Relaxed structures from a DFT study of an ordered alloy with Y on 1 of 4 Al sites in AlN (P63mc); wurtzite structure, neutral Al3YN4 cell of symmetry P3m1, Y fills whole (0001) planes, in tension along [0001]

They can include metastable forms, forms that only their symmetry keeps from distorting, and reference structures, such as a clean host or a free molecule. Many lattices were held, and may come from another functional.

The crystal with its guest (Al3YN4), relaxed in r2SCAN with the lattice free:
{"group": "P3m1", "cell": {"a": 3.248, "c": 10.619}, "sites": [["Al", "1b", "1/3", "2/3", 0.5005], ["Al", "1c", "2/3", "1/3", 0.2725], ["Al", "1c", "2/3", "1/3", 0.7288], ["N", "1b", "1/3", "2/3", 0.2194], ["N", "1b", "1/3", "2/3", 0.6791], ["N", "1c", "2/3", "1/3", 0.4508], ["N", "1c", "2/3", "1/3", 0.9054], ["Y", "1b", "1/3", "2/3", 0.9976]]}

The crystal with its guest (Al3YN4), relaxed in r2SCAN with its tensile strain held at 1% and its other strains free:
{"group": "P3m1", "cell": {"a": 3.24, "c": 10.725}, "sites": [["Al", "1a", 0, 0, 0.2728], ["Al", "1a", 0, 0, 0.7294], ["Al", "1c", "2/3", "1/3", 0.501], ["N", "1a", 0, 0, 0.4502], ["N", "1a", 0, 0, 0.9051], ["N", "1c", "2/3", "1/3", 0.2189], ["N", "1c", "2/3", "1/3", 0.6786], ["Y", "1c", "2/3", "1/3", 0.9981]]}

The crystal with its guest (Al3YN4), relaxed in r2SCAN with its tensile strain held at 2.5% and its other strains free:
{"group": "P3m1", "cell": {"a": 3.229, "c": 10.884}, "sites": [["Al", "1b", "1/3", "2/3", 0.5016], ["Al", "1c", "2/3", "1/3", 0.2731], ["Al", "1c", "2/3", "1/3", 0.7302], ["N", "1b", "1/3", "2/3", 0.2183], ["N", "1b", "1/3", "2/3", 0.6781], ["N", "1c", "2/3", "1/3", 0.4495], ["N", "1c", "2/3", "1/3", 0.9046], ["Y", "1b", "1/3", "2/3", 0.9987]]}

The crystal with its guest (Al3YN4), relaxed in r2SCAN with its tensile strain held at 5% and its other strains free:
{"group": "P3m1", "cell": {"a": 3.214, "c": 11.15}, "sites": [["Al", "1b", "1/3", "2/3", 0.5023], ["Al", "1c", "2/3", "1/3", 0.2737], ["Al", "1c", "2/3", "1/3", 0.7311], ["N", "1b", "1/3", "2/3", 0.2178], ["N", "1b", "1/3", "2/3", 0.6773], ["N", "1c", "2/3", "1/3", 0.4487], ["N", "1c", "2/3", "1/3", 0.904], ["Y", "1b", "1/3", "2/3", 0.9992]]}

The crystal with its guest (Al3YN4), relaxed in r2SCAN with its tensile strain held at 7.5% and its other strains free:
{"group": "P3m1", "cell": {"a": 3.202, "c": 11.415}, "sites": [["Al", "1a", 0, 0, 0.5026], ["Al", "1b", "1/3", "2/3", 0.2741], ["Al", "1b", "1/3", "2/3", 0.7314], ["N", "1a", 0, 0, 0.218], ["N", "1a", 0, 0, 0.6769], ["N", "1b", "1/3", "2/3", 0.4484], ["N", "1b", "1/3", "2/3", 0.9035], ["Y", "1a", 0, 0, 0.9991]]}

The crystal with its guest (Al3YN4), relaxed in r2SCAN with its tensile strain held at 10% and its other strains free:
{"group": "P3m1", "cell": {"a": 3.193, "c": 11.681}, "sites": [["Al", "1a", 0, 0, 0.5027], ["Al", "1b", "1/3", "2/3", 0.2744], ["Al", "1b", "1/3", "2/3", 0.731], ["N", "1a", 0, 0, 0.2191], ["N", "1a", 0, 0, 0.677], ["N", "1b", "1/3", "2/3", 0.4488], ["N", "1b", "1/3", "2/3", 0.903], ["Y", "1a", 0, 0, 0.9981]]}

The crystal with its guest (Al3YN4), relaxed in r2SCAN with its tensile strain held at 12.5% and its other strains free:
{"group": "P3m1", "cell": {"a": 3.187, "c": 11.946}, "sites": [["Al", "1a", 0, 0, 0.2747], ["Al", "1a", 0, 0, 0.7298], ["Al", "1c", "2/3", "1/3", 0.5025], ["N", "1a", 0, 0, 0.4498], ["N", "1a", 0, 0, 0.9023], ["N", "1c", "2/3", "1/3", 0.2215], ["N", "1c", "2/3", "1/3", 0.6775], ["Y", "1c", "2/3", "1/3", 0.9958]]}

The crystal with its guest (Al3YN4), relaxed in r2SCAN with its tensile strain held at 17.5% and its other strains free:
{"group": "P3m1", "cell": {"a": 3.196, "c": 12.477}, "sites": [["Al", "1b", "1/3", "2/3", 0.503], ["Al", "1c", "2/3", "1/3", 0.2858], ["Al", "1c", "2/3", "1/3", 0.7193], ["N", "1b", "1/3", "2/3", 0.2451], ["N", "1b", "1/3", "2/3", 0.6751], ["N", "1c", "2/3", "1/3", 0.4594], ["N", "1c", "2/3", "1/3", 0.8899], ["Y", "1b", "1/3", "2/3", 0.9765]]}

The crystal with its guest (Al3YN4), relaxed in r2SCAN with its tensile strain held at 16.25% and its other strains free:
{"group": "P3m1", "cell": {"a": 3.188, "c": 12.345}, "sites": [["Al", "1a", 0, 0, 0.5018], ["Al", "1b", "1/3", "2/3", 0.2784], ["Al", "1b", "1/3", "2/3", 0.7247], ["N", "1a", 0, 0, 0.2322], ["N", "1a", 0, 0, 0.6772], ["N", "1b", "1/3", "2/3", 0.4547], ["N", "1b", "1/3", "2/3", 0.8978], ["Y", "1a", 0, 0, 0.9872]]}

The crystal with its guest (Al3YN4), relaxed in r2SCAN with its tensile strain held at 15% and its other strains free:
{"group": "P3m1", "cell": {"a": 3.186, "c": 12.212}, "sites": [["Al", "1b", "1/3", "2/3", 0.502], ["Al", "1c", "2/3", "1/3", 0.2767], ["Al", "1c", "2/3", "1/3", 0.7269], ["N", "1b", "1/3", "2/3", 0.2276], ["N", "1b", "1/3", "2/3", 0.6774], ["N", "1c", "2/3", "1/3", 0.4526], ["N", "1c", "2/3", "1/3", 0.8999], ["Y", "1b", "1/3", "2/3", 0.991]]}

The crystal with its guest (Al3YN4), relaxed in PBEsol with the lattice free:
{"group": "P3m1", "cell": {"a": 3.251, "c": 10.588}, "sites": [["Al", "1a", 0, 0, 0.2714], ["Al", "1a", 0, 0, 0.729], ["Al", "1c", "2/3", "1/3", 0.5], ["N", "1a", 0, 0, 0.4508], ["N", "1a", 0, 0, 0.9067], ["N", "1c", "2/3", "1/3", 0.2186], ["N", "1c", "2/3", "1/3", 0.6797], ["Y", "1c", "2/3", "1/3", 0.9978]]}

The crystal with its guest (Al3YN4), relaxed in PBEsol with its tensile strain held at 1% and its other strains free:
{"group": "P3m1", "cell": {"a": 3.242, "c": 10.694}, "sites": [["Al", "1b", "1/3", "2/3", 0.5005], ["Al", "1c", "2/3", "1/3", 0.2717], ["Al", "1c", "2/3", "1/3", 0.7297], ["N", "1b", "1/3", "2/3", 0.2179], ["N", "1b", "1/3", "2/3", 0.6792], ["N", "1c", "2/3", "1/3", 0.4502], ["N", "1c", "2/3", "1/3", 0.9064], ["Y", "1b", "1/3", "2/3", 0.9984]]}

The crystal with its guest (Al3YN4), relaxed in PBEsol with its tensile strain held at 2.5% and its other strains free:
{"group": "P3m1", "cell": {"a": 3.231, "c": 10.853}, "sites": [["Al", "1a", 0, 0, 0.5012], ["Al", "1b", "1/3", "2/3", 0.2721], ["Al", "1b", "1/3", "2/3", 0.7305], ["N", "1a", 0, 0, 0.2172], ["N", "1a", 0, 0, 0.6786], ["N", "1b", "1/3", "2/3", 0.4494], ["N", "1b", "1/3", "2/3", 0.9059], ["Y", "1a", 0, 0, 0.9991]]}

The crystal with its guest (Al3YN4), relaxed in PBEsol with its tensile strain held at 5% and its other strains free:
{"group": "P3m1", "cell": {"a": 3.214, "c": 11.117}, "sites": [["Al", "1b", "1/3", "2/3", 0.502], ["Al", "1c", "2/3", "1/3", 0.2727], ["Al", "1c", "2/3", "1/3", 0.7317], ["N", "1b", "1/3", "2/3", 0.2164], ["N", "1b", "1/3", "2/3", 0.6778], ["N", "1c", "2/3", "1/3", 0.4484], ["N", "1c", "2/3", "1/3", 0.9053], ["Y", "1b", "1/3", "2/3", 0.9998]]}

The crystal with its guest (Al3YN4), relaxed in PBEsol with its tensile strain held at 7.5% and its other strains free:
{"group": "P3m1", "cell": {"a": 3.201, "c": 11.382}, "sites": [["Al", "1b", "1/3", "2/3", 0.5025], ["Al", "1c", "2/3", "1/3", 0.2731], ["Al", "1c", "2/3", "1/3", 0.7322], ["N", "1b", "1/3", "2/3", 0.2163], ["N", "1b", "1/3", "2/3", 0.6773], ["N", "1c", "2/3", "1/3", 0.4479], ["N", "1c", "2/3", "1/3", 0.9049], ["Y", "1b", "1/3", "2/3", 0.9999]]}

The crystal with its guest (Al3YN4), relaxed in PBEsol with its tensile strain held at 10% and its other strains free:
{"group": "P3m1", "cell": {"a": 3.192, "c": 11.647}, "sites": [["Al", "1b", "1/3", "2/3", 0.5026], ["Al", "1c", "2/3", "1/3", 0.2734], ["Al", "1c", "2/3", "1/3", 0.732], ["N", "1b", "1/3", "2/3", 0.2171], ["N", "1b", "1/3", "2/3", 0.6773], ["N", "1c", "2/3", "1/3", 0.4481], ["N", "1c", "2/3", "1/3", 0.9044], ["Y", "1b", "1/3", "2/3", 0.9992]]}

The crystal with its guest (Al3YN4), relaxed in PBEsol with its tensile strain held at 12.5% and its other strains free:
{"group": "P3m1", "cell": {"a": 3.185, "c": 11.912}, "sites": [["Al", "1b", "1/3", "2/3", 0.5024], ["Al", "1c", "2/3", "1/3", 0.2737], ["Al", "1c", "2/3", "1/3", 0.731], ["N", "1b", "1/3", "2/3", 0.219], ["N", "1b", "1/3", "2/3", 0.6776], ["N", "1c", "2/3", "1/3", 0.449], ["N", "1c", "2/3", "1/3", 0.9038], ["Y", "1b", "1/3", "2/3", 0.9974]]}

The crystal with its guest (Al3YN4), relaxed in PBEsol with its tensile strain held at 17.5% and its other strains free:
{"group": "P3m1", "cell": {"a": 3.192, "c": 12.441}, "sites": [["Al", "1a", 0, 0, 0.2818], ["Al", "1a", 0, 0, 0.7219], ["Al", "1c", "2/3", "1/3", 0.5025], ["N", "1a", 0, 0, 0.4572], ["N", "1a", 0, 0, 0.8941], ["N", "1c", "2/3", "1/3", 0.239], ["N", "1c", "2/3", "1/3", 0.6764], ["Y", "1c", "2/3", "1/3", 0.981]]}

The crystal with its guest (Al3YN4), relaxed in PBEsol with its tensile strain held at 16.25% and its other strains free:
{"group": "P3m1", "cell": {"a": 3.184, "c": 12.309}, "sites": [["Al", "1a", 0, 0, 0.5017], ["Al", "1b", "1/3", "2/3", 0.2764], ["Al", "1b", "1/3", "2/3", 0.7267], ["N", "1a", 0, 0, 0.2283], ["N", "1a", 0, 0, 0.6777], ["N", "1b", "1/3", "2/3", 0.4531], ["N", "1b", "1/3", "2/3", 0.9002], ["Y", "1a", 0, 0, 0.99]]}

The crystal with its guest (Al3YN4), relaxed in PBEsol with its tensile strain held at 15% and its other strains free:
{"group": "P3m1", "cell": {"a": 3.183, "c": 12.176}, "sites": [["Al", "1a", 0, 0, 0.502], ["Al", "1b", "1/3", "2/3", 0.2751], ["Al", "1b", "1/3", "2/3", 0.7286], ["N", "1a", 0, 0, 0.2242], ["N", "1a", 0, 0, 0.6777], ["N", "1b", "1/3", "2/3", 0.4513], ["N", "1b", "1/3", "2/3", 0.9018], ["Y", "1a", 0, 0, 0.9932]]}

The crystal with its guest (Al3YN4), relaxed in RPBE with the lattice free:
{"group": "P3m1", "cell": {"a": 3.294, "c": 10.73}, "sites": [["Al", "1a", 0, 0, 0.272], ["Al", "1a", 0, 0, 0.7292], ["Al", "1c", "2/3", "1/3", 0.5004], ["N", "1a", 0, 0, 0.4507], ["N", "1a", 0, 0, 0.9066], ["N", "1c", "2/3", "1/3", 0.2185], ["N", "1c", "2/3", "1/3", 0.6795], ["Y", "1c", "2/3", "1/3", 0.9971]]}

The crystal with its guest (Al3YN4), relaxed in RPBE with its tensile strain held at 1% and its other strains free:
{"group": "P3m1", "cell": {"a": 3.285, "c": 10.837}, "sites": [["Al", "1a", 0, 0, 0.2722], ["Al", "1a", 0, 0, 0.7299], ["Al", "1c", "2/3", "1/3", 0.5008], ["N", "1a", 0, 0, 0.4502], ["N", "1a", 0, 0, 0.9062], ["N", "1c", "2/3", "1/3", 0.218], ["N", "1c", "2/3", "1/3", 0.6791], ["Y", "1c", "2/3", "1/3", 0.9976]]}

The crystal with its guest (Al3YN4), relaxed in RPBE with its tensile strain held at 2.5% and its other strains free:
{"group": "P3m1", "cell": {"a": 3.275, "c": 10.998}, "sites": [["Al", "1a", 0, 0, 0.2726], ["Al", "1a", 0, 0, 0.7306], ["Al", "1c", "2/3", "1/3", 0.5014], ["N", "1a", 0, 0, 0.4495], ["N", "1a", 0, 0, 0.9058], ["N", "1c", "2/3", "1/3", 0.2174], ["N", "1c", "2/3", "1/3", 0.6785], ["Y", "1c", "2/3", "1/3", 0.9982]]}

The crystal with its guest (Al3YN4), relaxed in RPBE with its tensile strain held at 5% and its other strains free:
{"group": "P3m1", "cell": {"a": 3.259, "c": 11.266}, "sites": [["Al", "1a", 0, 0, 0.2731], ["Al", "1a", 0, 0, 0.7314], ["Al", "1c", "2/3", "1/3", 0.5021], ["N", "1a", 0, 0, 0.4488], ["N", "1a", 0, 0, 0.9052], ["N", "1c", "2/3", "1/3", 0.217], ["N", "1c", "2/3", "1/3", 0.6779], ["Y", "1c", "2/3", "1/3", 0.9986]]}

The crystal with its guest (Al3YN4), relaxed in RPBE with its tensile strain held at 7.5% and its other strains free:
{"group": "P3m1", "cell": {"a": 3.247, "c": 11.535}, "sites": [["Al", "1a", 0, 0, 0.2735], ["Al", "1a", 0, 0, 0.7316], ["Al", "1c", "2/3", "1/3", 0.5024], ["N", "1a", 0, 0, 0.4486], ["N", "1a", 0, 0, 0.9047], ["N", "1c", "2/3", "1/3", 0.2173], ["N", "1c", "2/3", "1/3", 0.6775], ["Y", "1c", "2/3", "1/3", 0.9984]]}

The crystal with its guest (Al3YN4), relaxed in RPBE with its tensile strain held at 10% and its other strains free:
{"group": "P3m1", "cell": {"a": 3.238, "c": 11.803}, "sites": [["Al", "1a", 0, 0, 0.2738], ["Al", "1a", 0, 0, 0.731], ["Al", "1c", "2/3", "1/3", 0.5024], ["N", "1a", 0, 0, 0.4491], ["N", "1a", 0, 0, 0.9041], ["N", "1c", "2/3", "1/3", 0.2188], ["N", "1c", "2/3", "1/3", 0.6776], ["Y", "1c", "2/3", "1/3", 0.9973]]}

The crystal with its guest (Al3YN4), relaxed in RPBE with its tensile strain held at 12.5% and its other strains free:
{"group": "P3m1", "cell": {"a": 3.233, "c": 12.071}, "sites": [["Al", "1a", 0, 0, 0.2742], ["Al", "1a", 0, 0, 0.7296], ["Al", "1c", "2/3", "1/3", 0.502], ["N", "1a", 0, 0, 0.4505], ["N", "1a", 0, 0, 0.9033], ["N", "1c", "2/3", "1/3", 0.2216], ["N", "1c", "2/3", "1/3", 0.678], ["Y", "1c", "2/3", "1/3", 0.9949]]}

The crystal with its guest (Al3YN4), relaxed in RPBE with its tensile strain held at 15% and its other strains free:
{"group": "P3m1", "cell": {"a": 3.233, "c": 12.339}, "sites": [["Al", "1a", 0, 0, 0.2762], ["Al", "1a", 0, 0, 0.7261], ["Al", "1c", "2/3", "1/3", 0.5014], ["N", "1a", 0, 0, 0.4537], ["N", "1a", 0, 0, 0.9006], ["N", "1c", "2/3", "1/3", 0.2287], ["N", "1c", "2/3", "1/3", 0.6782], ["Y", "1c", "2/3", "1/3", 0.9892]]}

The crystal with its guest (Al3YN4), relaxed in RPBE with its tensile strain held at 17.5% and its other strains free:
{"group": "P3m1", "cell": {"a": 3.261, "c": 12.607}, "sites": [["Al", "1a", 0, 0, 0.2975], ["Al", "1a", 0, 0, 0.7115], ["Al", "1c", "2/3", "1/3", 0.505], ["N", "1a", 0, 0, 0.4665], ["N", "1a", 0, 0, 0.8781], ["N", "1c", "2/3", "1/3", 0.2642], ["N", "1c", "2/3", "1/3", 0.6717], ["Y", "1c", "2/3", "1/3", 0.9596]]}

The crystal with its guest (Al3YN4), relaxed in RPBE with its tensile strain held at 16.25% and its other strains free:
{"group": "P3m1", "cell": {"a": 3.235, "c": 12.473}, "sites": [["Al", "1a", 0, 0, 0.2791], ["Al", "1a", 0, 0, 0.7232], ["Al", "1c", "2/3", "1/3", 0.5015], ["N", "1a", 0, 0, 0.4561], ["N", "1a", 0, 0, 0.8974], ["N", "1c", "2/3", "1/3", 0.2348], ["N", "1c", "2/3", "1/3", 0.6775], ["Y", "1c", "2/3", "1/3", 0.9842]]}

The crystal with its guest (Al3YN4), relaxed in RPBE with its tensile strain held at 15.62% and its other strains free:
{"group": "P3m1", "cell": {"a": 3.233, "c": 12.406}, "sites": [["Al", "1a", 0, 0, 0.2774], ["Al", "1a", 0, 0, 0.7248], ["Al", "1c", "2/3", "1/3", 0.5015], ["N", "1a", 0, 0, 0.4548], ["N", "1a", 0, 0, 0.8992], ["N", "1c", "2/3", "1/3", 0.2313], ["N", "1c", "2/3", "1/3", 0.678], ["Y", "1c", "2/3", "1/3", 0.987]]}

The crystal with its guest (Al3YN4), relaxed in RPBE with its tensile strain held at 13.78% and its other strains free:
{"group": "P3m1", "cell": {"a": 3.232, "c": 12.208}, "sites": [["Al", "1b", "1/3", "2/3", 0.5017], ["Al", "1c", "2/3", "1/3", 0.2753], ["Al", "1c", "2/3", "1/3", 0.7278], ["N", "1b", "1/3", "2/3", 0.2251], ["N", "1b", "1/3", "2/3", 0.678], ["N", "1c", "2/3", "1/3", 0.452], ["N", "1c", "2/3", "1/3", 0.902], ["Y", "1b", "1/3", "2/3", 0.9921]]}
